Relaxed point defects in In4Y2O9 (P63cm)

Each is one defect in a periodic cell, named by the atoms that it adds and removes. Nearby atoms may have rearranged, and its site needn't be the most stable one. Unless it was free, the lattice is the bulk crystal's, which may come from another functional.

One interstitial In atom (In25O54Y12, charge +2, atomic moments summing to 0.7 μB), loosely relaxed in r2SCAN:
91
Lattice="9.3802 5.4157 0 0 10.8313 0 0 0 12.1717" pbc="T T T"
In 3.263 5.417 0.036
In 0.019 10.832 0.01
Y 3.102 1.862 0.389
Y 6.283 3.675 0.416
Y 6.285 7.158 0.415
Y 3.101 8.972 0.389
Y 0.081 3.47 0.511
Y 0.081 7.364 0.513
In 5.798 10.832 0.981
O 2.187 3.871 1.135
O 2.187 6.962 1.135
O 1.894 10.831 1.146
O 7.96 10.833 1.15
O 5.057 5.417 1.209
O 8.461 7.003 1.211
O 8.46 14.662 1.212
O 5.209 8.928 1.276
O 5.209 12.736 1.277
O 3.064 1.839 2.886
O 3.063 8.993 2.887
O 9.342 9.066 2.894
O 9.342 12.597 2.895
O 6.276 3.64 3.003
O 6.278 7.193 3.002
O 6.071 10.832 3.218
In 2.064 3.655 3.281
In 5.196 5.417 3.308
In 2.063 7.178 3.282
In 8.36 7.19 3.315
In 2.072 10.832 3.278
In 8.229 10.831 3.315
In 8.359 14.473 3.315
In 5.12 8.909 3.41
In 5.12 12.753 3.41
O 3.124 5.417 3.713
O 0.029 10.832 3.74
O 1.993 3.457 5.337
O 1.991 7.374 5.339
O 5.311 5.416 5.38
O 8.26 7.327 5.367
O 5.144 8.985 5.43
O 2.284 10.831 5.353
O 8.3 10.83 5.35
O 5.143 12.678 5.43
O 8.26 14.335 5.366
In 3.087 5.416 6.09
In 0.011 10.832 6.097
In 6.219 10.832 6.262
Y 6.228 3.656 6.482
Y 6.229 7.177 6.483
Y 9.373 8.992 6.462
Y 9.373 12.672 6.462
Y 3.1 9.05 6.554
Y 3.102 12.614 6.553
O 1.204 5.417 7.187
O 7.184 9.141 7.198
O 7.183 12.524 7.196
O 0.938 1.607 7.272
O 3.988 3.803 7.272
O 7.536 5.417 7.258
O 3.988 7.031 7.271
O 0.937 9.229 7.273
O 4.376 10.832 7.374
O 6.163 3.715 8.946
O 6.164 7.118 8.948
O 9.37 9.003 8.953
O 9.369 12.661 8.952
O 3.139 9.057 9.112
O 3.141 12.607 9.112
In 7.271 8.834 9.214
In 7.27 12.831 9.212
In 1.01 5.417 9.268
In 1.039 1.787 9.365
In 4.084 3.659 9.364
In 7.345 5.416 9.355
In 4.084 7.175 9.363
In 1.037 9.047 9.366
In 4.261 10.831 9.481
O 6.434 10.832 9.557
O 2.984 5.417 9.918
O 0.024 10.833 9.855
In 7.739 10.833 11.203
O 0.433 5.418 11.33
O 7.494 8.738 11.325
O 7.492 12.928 11.324
O 4.28 3.526 11.429
O 7.171 5.417 11.426
O 4.28 7.306 11.429
O 1.13 1.961 11.451
O 1.128 8.874 11.452
O 4.179 10.833 11.585

O in place of one Y atom (In24O55Y11, charge +1), loosely relaxed in r2SCAN:
90
Lattice="9.3802 5.4157 0 0 10.8313 0 0 0 12.1717" pbc="T T T"
In 6.155 10.979 0.098
In 9.279 16.063 0.082
Y 6.217 3.61 0.449
Y 3.114 9.037 0.357
Y 9.361 12.509 0.442
Y 3.072 1.91 0.492
Y 6.272 7.149 0.477
O 5.403 9.202 1.053
O 1.808 10.913 1.087
O 2.335 3.887 1.23
O 5.008 5.445 1.188
O 8.318 6.7 1.245
O 2.196 7.058 1.163
O 7.974 10.904 1.171
O 5.202 12.525 1.224
O 8.399 14.473 1.202
O 3.142 9.075 2.78
O 3.072 1.826 2.915
O 6.233 3.622 2.94
O 0.02 7.164 2.918
O 6.224 7.251 2.916
In 8.367 7.157 3.232
In 5.214 9.064 3.23
In 2.061 10.838 3.247
In 8.281 10.786 3.212
In 2.067 3.696 3.253
In 5.19 5.431 3.3
In 2.102 7.249 3.268
In 5.17 12.658 3.324
In 8.332 14.391 3.299
O 9.358 8.999 3.478
O 0.03 10.748 3.734
O 6.198 10.85 3.677
O 3.132 5.486 3.752
O 2.142 3.499 5.334
O 8.196 7.219 5.311
O 1.987 7.456 5.334
O 5.1 8.902 5.321
O 2.329 10.823 5.318
O 8.412 10.949 5.313
O 5.353 5.389 5.379
O 5.15 12.762 5.388
O 8.225 14.31 5.378
Y 0.004 3.622 6.149
In 3.17 5.408 6.092
In 6.248 10.852 6.051
In 9.345 16.225 6.052
Y 6.243 7.215 6.457
Y 3.13 9.046 6.504
Y 3.136 12.631 6.485
Y 9.37 12.661 6.488
Y 6.247 14.434 6.563
O 0.905 1.642 7.104
O 7.231 9.208 7.11
O 1.268 5.427 7.154
O 4.061 3.774 7.303
O 7.504 5.429 7.317
O 4.077 7.038 7.272
O 0.92 9.281 7.283
O 4.437 10.849 7.331
O 7.168 12.407 7.325
O 0.062 3.668 8.888
O 0.009 7.236 8.97
O 3.121 9.039 9.041
O 6.263 14.421 9.016
O 3.039 1.786 9.067
O 6.316 7.301 9.078
In 0.959 1.806 9.165
In 7.388 9.081 9.168
In 1.138 5.458 9.251
In 4.161 3.611 9.379
In 7.324 5.419 9.384
In 4.198 7.234 9.366
In 1.02 9.071 9.372
In 4.207 10.827 9.402
In 7.29 12.577 9.391
O 3.177 5.438 9.759
O 0.055 0.093 9.903
O 6.329 10.647 9.981
O 0.994 5.51 11.325
O 8.111 8.421 11.303
O 0.87 2.31 11.41
O 4.215 3.491 11.437
O 7.108 5.343 11.42
O 4.263 7.362 11.435
O 1.062 8.869 11.438
O 3.987 10.927 11.448
O 7.295 12.767 11.432
O 9.349 8.706 11.8
In 3.12 5.444 12.169

O in place of one Y atom (In24O55Y11, charge -1), loosely relaxed in r2SCAN:
90
Lattice="9.3802 5.4157 0 0 10.8313 0 0 0 12.1717" pbc="T T T"
In 6.185 10.912 0.078
O 8.64 8.506 0.271
Y 3.029 1.867 0.422
Y 6.208 3.607 0.394
Y 6.083 7.144 0.409
Y 3.095 9.055 0.415
Y 9.369 12.597 0.401
O 8.451 7.185 0.975
O 5.324 9.194 1.149
O 8.434 14.731 1.131
O 2.317 3.823 1.22
O 4.926 5.405 1.174
O 2.203 7.085 1.203
O 1.857 10.805 1.208
O 7.915 11.106 1.228
O 5.231 12.499 1.183
O 6.298 7.183 2.825
O 0.013 7.266 2.923
O 3.153 9.039 2.92
O 6.257 14.441 2.892
O 3.098 1.801 2.963
In 2.084 3.66 3.234
In 8.285 10.868 3.22
In 8.353 14.497 3.229
In 5.176 5.395 3.27
In 2.095 7.232 3.283
In 8.351 7.272 3.25
In 5.231 9.023 3.254
In 2.071 10.833 3.28
In 5.195 12.623 3.267
O 9.356 9.062 3.42
O 9.362 5.489 3.628
O 6.204 10.818 3.732
O 3.125 5.455 3.758
O 2.097 3.474 5.331
O 5.383 5.424 5.327
O 8.205 7.275 5.343
O 5.137 8.835 5.316
O 2.24 10.816 5.344
O 8.433 10.938 5.319
O 5.144 12.781 5.338
O 8.269 14.366 5.319
O 1.997 7.387 5.352
In 3.138 5.409 6.085
In 9.344 5.419 6.093
In 6.271 10.834 6.067
Y 0.011 3.622 6.264
Y 6.247 3.618 6.496
Y 6.255 7.221 6.5
Y 3.129 9.022 6.485
Y 3.148 12.633 6.473
Y 9.377 12.654 6.481
O 0.916 1.633 7.186
O 4.078 3.81 7.237
O 1.247 5.399 7.196
O 0.938 9.241 7.235
O 7.246 9.216 7.201
O 7.467 5.419 7.271
O 4.064 7.023 7.254
O 4.454 10.788 7.256
O 7.155 12.443 7.265
O 3.172 12.59 8.885
O 9.369 12.632 8.905
O 0.078 3.583 9.003
O 6.264 7.284 9.041
O 3.123 9.034 8.973
O 6.245 14.412 8.973
In 1.045 1.718 9.28
In 4.155 3.593 9.334
In 1.094 5.411 9.311
In 4.148 7.21 9.347
In 1.019 9.017 9.328
In 7.421 9.014 9.297
In 7.291 12.585 9.348
In 7.244 5.402 9.361
In 4.242 10.806 9.364
O 3.177 5.398 9.729
O 9.289 16.181 9.69
O 6.357 10.695 9.898
O 1.319 1.527 11.273
O 1.013 5.71 11.324
O 4.229 3.454 11.391
O 7.07 5.444 11.429
O 4.207 7.383 11.41
O 1.121 8.917 11.396
O 4.084 10.832 11.428
O 7.335 12.831 11.386
O 7.506 8.7 11.541
In 0.072 10.79 12.047
In 2.994 5.403 12.167

O in place of one Y atom (In24O55Y11, charge -3), loosely relaxed in r2SCAN:
90
Lattice="9.3802 5.4157 0 0 10.8313 0 0 0 12.1717" pbc="T T T"
In 3.099 5.451 0.01
In 0.059 10.835 0.012
In 6.196 10.889 0.086
Y 3.051 1.869 0.436
Y 6.253 3.62 0.419
Y 0.005 7.128 0.419
Y 6.351 7.199 0.449
Y 3.145 9.021 0.449
O 5.025 5.451 1.189
O 2.197 7.087 1.242
O 1.928 10.799 1.239
O 7.978 10.941 1.203
O 5.272 12.488 1.21
O 8.471 14.566 1.159
O 2.435 3.861 1.25
O 8.351 6.675 1.312
O 5.292 9.215 1.264
O 6.264 3.622 2.93
O 0.005 7.195 2.944
O 3.112 1.809 2.976
O 6.266 7.242 3.003
O 3.135 9.026 2.979
In 8.298 10.801 3.223
In 8.373 14.458 3.246
In 2.101 3.668 3.251
In 5.195 5.434 3.269
In 2.085 7.227 3.31
In 8.393 7.173 3.271
In 5.217 9.037 3.322
In 2.102 10.829 3.319
In 5.21 12.635 3.285
O 0.009 3.601 3.434
O 3.138 5.466 3.794
O 0.061 10.788 3.804
O 6.23 10.838 3.773
O 5.384 5.413 5.344
O 8.476 10.929 5.324
O 8.255 14.304 5.326
O 2.119 3.477 5.351
O 8.247 7.27 5.359
O 1.992 7.438 5.361
O 5.116 8.876 5.376
O 2.312 10.846 5.382
O 5.145 12.79 5.352
In -0.001 0.004 6.109
In 3.164 5.413 6.103
In 6.28 10.878 6.083
Y 0.032 3.628 6.283
Y 6.255 7.217 6.471
Y 0.011 7.25 6.481
Y 3.144 9.041 6.519
Y 3.148 12.641 6.518
Y 6.274 14.452 6.496
O 7.239 9.233 7.129
O 0.93 1.638 7.227
O 4.1 3.801 7.25
O 1.284 5.434 7.185
O 7.515 5.405 7.249
O 7.205 12.486 7.238
O 4.041 7.034 7.255
O 0.95 9.261 7.261
O 4.444 10.833 7.263
O 6.274 3.623 8.95
O 0.058 3.663 8.883
O 0.034 7.252 8.92
O 6.251 7.261 8.856
O 3.138 12.623 8.936
O 3.154 9.049 8.995
In 7.352 9.084 9.214
In 0.995 1.81 9.347
In 4.194 3.595 9.348
In 1.129 5.431 9.306
In 7.338 12.674 9.342
In 7.282 5.465 9.352
In 4.195 7.22 9.379
In 1.045 9.07 9.37
In 4.249 10.852 9.368
O 6.343 10.889 9.632
O 3.215 5.39 9.675
O 9.322 5.401 9.715
O 7.868 8.233 11.165
O 6.487 8.912 11.211
O 1.282 1.625 11.349
O 1.101 5.712 11.321
O 4.273 3.442 11.401
O 7.044 5.349 11.388
O 1.13 8.946 11.435
O 4.113 10.831 11.435
O 7.356 12.78 11.41
O 4.175 7.293 11.451

O in place of one Y atom (In24O55Y11, charge -5), relaxed in r2SCAN:
90
Lattice="9.3802 5.4157 0 0 10.8313 0 0 0 12.1717" pbc="T T T"
In 6.185 10.685 0.072
Y 3.096 9.004 0.347
Y 3.088 1.823 0.397
Y 0.019 7.219 0.351
Y 6.308 14.446 0.35
Y 6.388 7.297 0.571
O 5.017 5.394 1.106
O 7.868 11.343 1.115
O 5.282 12.453 1.094
O 2.463 3.829 1.195
O 8.409 6.662 1.234
O 2.215 7.122 1.215
O 5.068 9.189 1.176
O 1.943 10.746 1.219
O 8.514 14.603 1.16
O 7.346 8.965 2.339
O 3.138 12.593 2.903
O 6.302 14.391 2.859
O 0.02 7.156 2.97
O 6.129 6.985 3.063
In 8.254 10.677 3.082
In 2.186 3.631 3.22
In 5.132 5.268 3.238
In 8.333 7.316 3.184
O 3.201 9.011 3.181
In 5.227 12.61 3.213
In 8.408 14.45 3.227
In 2.099 7.23 3.29
In 5.392 8.981 3.252
In 2.104 10.797 3.294
O 0.214 3.624 3.675
O 3.116 5.456 3.736
O 0.043 10.838 3.756
O 6.167 10.907 3.82
O 8.209 7.273 5.309
O 8.441 10.915 5.261
O 5.1 12.883 5.303
O 8.258 14.297 5.301
O 2.257 3.472 5.354
O 5.331 5.354 5.361
O 2.014 7.345 5.375
O 5.204 8.868 5.364
O 2.297 10.869 5.372
In 9.378 5.447 6.049
In 6.314 10.822 6.039
Y 0.057 3.619 6.087
In 3.169 5.381 6.097
Y 0.006 7.2 6.404
Y 6.28 7.205 6.443
Y 3.173 9.023 6.415
Y 3.183 12.644 6.49
Y 6.26 14.443 6.459
O 0.917 1.698 7.178
O 1.244 5.331 7.171
O 7.528 5.402 7.213
O 4.053 7.029 7.226
O 7.317 9.226 7.211
O 0.96 9.251 7.168
O 4.48 10.808 7.223
O 7.19 12.454 7.197
O 4.104 3.788 7.276
O 0.072 7.213 8.811
O 6.273 3.629 8.883
O 6.263 7.251 8.859
O 3.149 9.035 8.921
O 3.145 12.594 8.894
O 0.03 3.615 9.161
In 1.022 1.778 9.292
In 4.202 3.57 9.333
In 1.123 5.394 9.289
In 7.273 5.437 9.325
In 4.193 7.204 9.334
In 1.034 9.051 9.271
In 7.32 9.084 9.324
In 4.246 10.831 9.324
In 7.364 12.677 9.273
O 3.216 5.372 9.631
O 9.325 5.394 9.598
O 6.319 10.94 9.73
O 7.571 13.132 11.226
O 1.327 1.559 11.296
O 1.147 5.772 11.295
O 6.954 8.877 11.323
O 1.121 8.982 11.332
O 4.304 3.405 11.356
O 7.107 5.465 11.372
O 4.202 7.304 11.387
O 4.06 10.802 11.369
In 0.065 10.818 12.135
In 3.133 5.458 12.159

O in place of one Y atom (In24O55Y11, charge -2, atomic moments summing to 0.9 μB), loosely relaxed in r2SCAN:
90
Lattice="9.3802 5.4157 0 0 10.8313 0 0 0 12.1717" pbc="T T T"
In 3.066 5.44 0.002
In 6.209 10.927 0.082
Y 3.054 1.872 0.446
Y 6.237 3.628 0.402
Y 0.008 7.164 0.42
Y 3.134 9.04 0.429
Y 6.245 7.155 0.466
O 8.445 14.613 1.139
O 2.406 3.855 1.236
O 4.985 5.438 1.187
O 8.324 6.734 1.231
O 2.221 7.093 1.224
O 5.35 9.198 1.17
O 1.915 10.797 1.244
O 7.963 11.041 1.22
O 5.262 12.509 1.202
O 6.259 3.624 2.924
O 0.027 7.228 2.935
O 6.253 7.22 2.944
O 3.165 9.033 2.948
O 3.109 1.81 2.977
In 2.08 3.665 3.237
In 8.383 7.187 3.232
In 8.309 10.826 3.217
In 8.363 14.461 3.242
In 5.175 5.416 3.276
In 2.102 7.234 3.304
In 5.238 9.037 3.277
In 2.096 10.828 3.318
In 5.204 12.64 3.281
O 9.368 9.022 3.422
O 6.221 10.836 3.745
O 3.124 5.457 3.786
O 0.037 10.805 3.757
O 2.098 3.47 5.335
O 5.371 5.408 5.341
O 8.224 7.263 5.326
O 5.104 8.866 5.345
O 8.467 10.935 5.309
O 8.249 14.312 5.332
O 1.99 7.411 5.37
O 2.281 10.835 5.382
O 5.134 12.776 5.353
In 6.252 10.865 6.05
In 3.135 5.407 6.101
In 9.355 5.417 6.097
Y 0.016 3.617 6.227
Y 3.128 1.807 6.51
Y 6.254 3.612 6.492
Y 6.242 7.212 6.451
Y 3.129 9.037 6.516
Y 9.378 12.655 6.487
O 7.238 9.23 7.1
O 0.893 1.655 7.224
O 4.08 3.804 7.241
O 1.244 5.389 7.206
O 7.477 5.415 7.248
O 4.052 7.027 7.255
O 0.927 9.256 7.259
O 4.436 10.816 7.274
O 7.173 12.445 7.253
O 0 7.233 8.919
O 6.26 7.293 8.93
O 3.12 12.624 8.911
O 6.252 14.424 8.948
O 3.119 9.042 8.994
O 9.376 9.044 9.024
In 7.307 9.098 9.167
In 0.983 1.776 9.338
In 4.167 3.598 9.342
In 1.094 5.416 9.319
In 7.25 5.429 9.338
In 7.297 12.624 9.343
In 4.165 7.219 9.362
In 1.011 9.05 9.364
In 4.188 10.848 9.38
O 3.19 5.4 9.686
O 9.284 5.382 9.719
O 6.286 10.805 9.764
O 1.351 1.539 11.317
O 1.086 5.734 11.327
O 7.228 8.928 11.348
O 4.254 3.451 11.396
O 6.984 5.412 11.372
O 4.242 7.359 11.425
O 1.131 8.946 11.429
O 4.112 10.835 11.45
O 7.341 12.799 11.395
O 8.469 8.331 11.63
In 0.074 10.829 12.164

O in place of one Y atom (In24O55Y11, charge -4, atomic moments summing to 0.9 μB), relaxed in r2SCAN:
90
Lattice="9.3802 5.4157 0 0 10.8313 0 0 0 12.1717" pbc="T T T"
In 6.246 10.766 0.007
Y 3.085 1.846 0.396
Y 0.047 7.222 0.353
Y 3.149 9.018 0.411
Y 6.304 14.44 0.356
Y 6.409 7.278 0.497
O 5.02 5.402 1.115
O 5.27 12.46 1.104
O 8.521 14.609 1.147
O 2.441 3.84 1.2
O 8.412 6.665 1.242
O 2.233 7.097 1.21
O 5.241 9.218 1.216
O 1.948 10.772 1.214
O 7.869 11.393 1.176
O 7.366 8.983 2.17
O 3.126 12.612 2.922
O 6.302 14.398 2.869
O 0.05 7.183 2.995
O 3.204 9.013 3.009
O 6.141 7.029 3.06
In 8.245 10.753 3.116
In 2.124 3.63 3.208
In 5.132 5.288 3.231
In 8.313 7.224 3.203
In 5.222 12.605 3.21
In 8.408 14.448 3.22
In 2.121 7.225 3.285
In 5.339 8.97 3.306
In 2.111 10.803 3.289
O 0.091 3.602 3.538
O 3.107 5.431 3.75
O 0.053 10.826 3.768
O 6.169 10.868 3.813
O 2.156 3.451 5.326
O 5.333 5.361 5.348
O 8.197 7.276 5.309
O 8.447 10.906 5.269
O 5.109 12.852 5.298
O 8.262 14.308 5.302
O 2.037 7.377 5.362
O 5.164 8.854 5.38
O 2.318 10.827 5.353
In 3.16 5.385 6.087
In 9.374 5.415 6.056
In 6.293 10.837 6.053
Y 0.017 3.61 6.167
Y 0.017 7.211 6.41
Y 6.263 7.195 6.467
Y 3.164 9.022 6.479
Y 3.164 12.633 6.471
Y 6.254 14.44 6.451
O 0.913 1.645 7.174
O 4.077 3.783 7.249
O 1.258 5.355 7.165
O 7.524 5.398 7.215
O 4.054 7.012 7.25
O 0.958 9.245 7.201
O 7.264 9.23 7.201
O 4.467 10.825 7.235
O 7.201 12.461 7.189
O 0.071 7.214 8.832
O 6.26 3.627 8.878
O 6.274 7.245 8.881
O 3.162 9.035 8.936
O 3.135 12.6 8.892
O 0.029 3.606 9.026
In 1.015 1.767 9.291
In 4.189 3.579 9.321
In 1.12 5.388 9.292
In 7.287 5.423 9.32
In 1.051 9.035 9.306
In 7.321 9.09 9.314
In 4.235 10.843 9.341
In 7.359 12.681 9.267
In 4.203 7.206 9.358
O 3.214 5.383 9.679
O 6.31 10.944 9.726
O 9.336 16.201 9.657
O 7.537 13.055 11.248
O 1.304 1.598 11.3
O 1.112 5.723 11.303
O 7.03 8.919 11.323
O 4.304 3.406 11.351
O 7.102 5.454 11.364
O 4.241 7.336 11.415
O 1.187 8.966 11.368
O 4.087 10.789 11.397
In 0.091 10.818 12.136
In 3.129 5.453 12.156

O in place of one Y atom (In24O55Y11, charge +2, atomic moments summing to 0.8 μB), loosely relaxed in r2SCAN:
90
Lattice="9.3802 5.4157 0 0 10.8313 0 0 0 12.1717" pbc="T T T"
In 6.181 10.968 0.072
O 8.8 8.359 0.156
Y 3.049 1.795 0.371
Y 6.225 3.622 0.417
Y 6.092 7.136 0.418
Y 3.116 9.047 0.386
Y 9.349 12.653 0.444
O 8.501 7.265 1.002
O 2.194 7.041 1.138
O 5.383 9.203 1.072
O 8.016 10.96 1.147
O 8.442 14.69 1.141
O 2.165 3.88 1.178
O 4.93 5.4 1.191
O 1.86 10.795 1.163
O 5.241 12.514 1.182
O 3.067 1.877 2.826
O 6.322 7.182 2.798
O 3.164 9.03 2.839
O 6.262 3.618 2.883
O 0.009 7.256 2.872
In 2.107 7.22 3.249
In 5.246 9.038 3.214
In 2.07 10.844 3.247
In 8.287 10.869 3.215
In 2.045 3.65 3.311
In 5.194 5.4 3.292
In 8.344 7.272 3.332
In 5.174 12.659 3.275
In 8.351 14.497 3.257
O 9.345 9.062 3.398
O 9.363 5.491 3.564
O 6.207 10.849 3.646
O 3.119 5.418 3.68
O 5.347 5.422 5.344
O 2.01 7.369 5.315
O 5.141 8.854 5.279
O 2.243 10.841 5.306
O 8.41 10.943 5.31
O 5.134 12.775 5.34
O 8.271 14.384 5.334
O 2.103 3.478 5.372
O 8.224 7.251 5.395
In 6.258 10.861 6.043
In 3.135 5.413 6.086
In 9.345 5.412 6.124
Y 0.004 3.625 6.283
Y 6.24 3.624 6.526
Y 6.239 7.218 6.496
Y 3.139 9.029 6.452
Y 3.141 12.636 6.516
Y 9.373 12.654 6.466
O 0.924 1.63 7.212
O 1.232 5.403 7.177
O 0.951 9.219 7.227
O 7.221 9.229 7.156
O 4.067 3.821 7.285
O 7.453 5.415 7.301
O 4.056 7.03 7.257
O 4.447 10.806 7.265
O 7.162 12.46 7.295
O 0.034 3.581 9.026
O 3.135 9.044 8.993
O 3.147 12.609 8.974
O 9.378 12.602 8.979
O 6.221 3.596 9.062
O 6.27 7.294 9.088
In 7.37 9.056 9.213
In 1.025 1.722 9.296
In 1.058 5.386 9.264
In 4.147 7.226 9.332
In 1.039 9.004 9.313
In 4.125 3.623 9.372
In 7.267 5.41 9.385
In 4.238 10.814 9.356
In 7.284 12.599 9.374
O 9.33 16.169 9.727
O 3.086 5.447 9.799
O 6.348 10.684 9.968
O 1.176 1.655 11.346
O 0.941 5.52 11.403
O 4.231 7.352 11.409
O 1.131 8.857 11.391
O 4.028 10.874 11.424
O 7.329 12.823 11.422
O 4.166 3.531 11.456
O 7.154 5.463 11.479
O 7.715 8.591 11.54
In 0.065 10.723 12.042
In 3.12 5.457 12.133

O in place of one In atom (In23O55Y12, charge +1, atomic moments summing to 1.7 μB), loosely relaxed in r2SCAN:
90
Lattice="9.3802 5.4157 0 0 10.8313 0 0 0 12.1717" pbc="T T T"
In 3.146 5.415 0.001
Y 0.007 3.618 0.389
Y 0.007 7.21 0.388
Y 6.266 7.227 0.438
Y 6.265 14.436 0.437
Y 3.168 1.838 0.456
Y 3.164 8.995 0.453
O 1.861 10.833 1.026
O 2.166 3.845 1.117
O 2.165 6.985 1.117
O 5.01 5.414 1.183
O 8.483 6.993 1.205
O 5.377 9.224 1.151
O 8.121 10.829 1.159
O 5.38 12.437 1.152
O 8.484 14.668 1.205
O 3.173 1.893 2.783
O 3.166 8.939 2.777
O 0.008 3.623 2.91
O 0.007 7.203 2.91
O 6.284 7.231 2.924
O 6.286 14.43 2.925
In 2.114 3.612 3.237
In 2.114 7.218 3.237
In 5.204 5.415 3.272
In 8.389 7.231 3.258
In 5.181 9.057 3.259
In 8.3 10.829 3.255
In 5.186 12.605 3.26
In 8.392 14.428 3.258
O 3.125 5.415 3.716
O 0.329 10.83 3.85
O 1.822 10.839 3.805
O 6.24 10.83 3.755
O 2.23 10.832 5.098
O 1.997 3.468 5.328
O 5.35 5.415 5.345
O 8.274 7.25 5.315
O 1.996 7.363 5.328
O 5.105 8.868 5.339
O 8.506 10.83 5.331
O 5.108 12.793 5.342
O 8.274 14.411 5.315
In 3.109 5.416 6.044
In 6.224 10.831 6.077
In 9.265 5.415 6.233
Y 3.157 1.905 6.51
Y 0.001 3.616 6.463
Y 6.22 3.613 6.483
Y 0.001 7.212 6.463
Y 6.22 7.218 6.482
Y 3.157 8.925 6.511
O 0.972 1.565 7.213
O 1.257 5.416 7.228
O 7.175 9.214 7.219
O 0.973 9.267 7.213
O 4.297 10.831 7.197
O 7.175 12.448 7.22
O 4.043 3.822 7.263
O 7.441 5.416 7.288
O 4.041 7.009 7.264
O 0.007 3.582 8.925
O 0.008 7.249 8.923
O 3.133 1.824 8.973
O 6.238 3.603 8.975
O 6.238 7.23 8.974
O 3.132 9.008 8.974
In 1.042 1.78 9.345
In 1.048 5.416 9.324
In 7.29 9.041 9.333
In 1.041 9.053 9.344
In 4.168 10.832 9.344
In 7.291 12.623 9.333
In 4.158 3.636 9.379
In 7.27 5.417 9.377
In 4.158 7.196 9.378
O 9.353 5.417 9.748
O 3.109 5.416 9.817
O 6.243 10.832 9.772
O 1.122 1.896 11.424
O 4.276 3.492 11.444
O 0.807 5.415 11.37
O 7.156 5.416 11.441
O 4.274 7.338 11.444
O 1.118 8.931 11.422
O 7.394 8.867 11.399
O 3.994 10.833 11.424
O 7.393 12.793 11.399
In 9.324 5.415 12.118
In 6.269 10.831 12.153

O in place of one In atom (In23O55Y12, charge -1), loosely relaxed in r2SCAN:
90
Lattice="9.3802 5.4157 0 0 10.8313 0 0 0 12.1717" pbc="T T T"
In 3.15 5.418 0.005
Y 0.012 3.632 0.381
Y 0.008 7.217 0.389
Y 6.272 7.234 0.43
Y 6.259 14.435 0.434
Y 3.109 9.071 0.506
Y 3.097 12.584 0.516
O 1.874 10.822 0.963
O 2.155 3.862 1.116
O 2.142 6.965 1.119
O 5.414 9.222 1.142
O 5.016 5.421 1.189
O 8.488 7.023 1.191
O 8.113 10.841 1.162
O 5.39 12.448 1.152
O 8.473 14.656 1.196
O 3.209 1.958 2.826
O 3.267 8.838 2.786
O 0.015 3.645 2.928
O 0.011 7.22 2.937
O 6.33 7.212 2.931
O 6.308 14.452 2.941
In 2.129 3.632 3.234
In 2.125 7.221 3.238
In 5.218 5.425 3.279
In 8.446 7.223 3.263
In 5.231 9.04 3.252
In 8.303 10.847 3.255
In 5.195 12.623 3.256
In 8.423 14.468 3.271
O 3.145 5.423 3.735
O 6.247 10.838 3.754
O 1.725 10.57 3.852
O 0.196 10.849 3.909
O 2.194 10.804 5.161
O 1.98 3.495 5.336
O 1.983 7.35 5.338
O 8.243 7.307 5.335
O 5.122 8.869 5.347
O 8.495 10.833 5.334
O 8.245 14.36 5.345
O 5.362 5.419 5.358
O 5.121 12.799 5.35
In 3.106 5.419 6.061
In 6.219 10.833 6.07
In 9.275 5.414 6.202
Y 3.129 1.87 6.443
Y 6.22 3.612 6.491
Y 6.222 7.224 6.491
Y 3.13 8.961 6.467
Y 9.366 9.038 6.456
Y 9.365 12.628 6.458
O 0.953 1.574 7.211
O 1.254 5.42 7.227
O 7.162 9.223 7.225
O 0.947 9.252 7.225
O 4.304 10.833 7.185
O 7.156 12.444 7.226
O 4.028 3.808 7.255
O 7.464 5.421 7.299
O 4.035 7.018 7.261
O 3.135 1.81 8.938
O 3.136 9.021 8.948
O 9.375 9.012 8.889
O 9.369 12.651 8.894
O 6.234 3.615 8.969
O 6.239 7.224 8.972
In 1.042 1.796 9.331
In 1.039 5.417 9.318
In 1.039 9.035 9.336
In 7.292 9.038 9.33
In 4.185 10.833 9.328
In 7.288 12.63 9.331
In 4.143 3.626 9.378
In 7.294 5.419 9.395
In 4.15 7.207 9.378
O 6.266 10.833 9.742
O 0.006 0.002 9.774
O 3.099 5.418 9.806
O 0.762 5.423 11.347
O 1.12 2.032 11.368
O 4.267 3.497 11.439
O 7.168 5.418 11.447
O 4.268 7.335 11.439
O 1.116 8.804 11.37
O 7.398 8.868 11.385
O 4.083 10.833 11.402
O 7.385 12.803 11.388
In 0.045 10.833 12.167
In 6.254 10.839 12.151
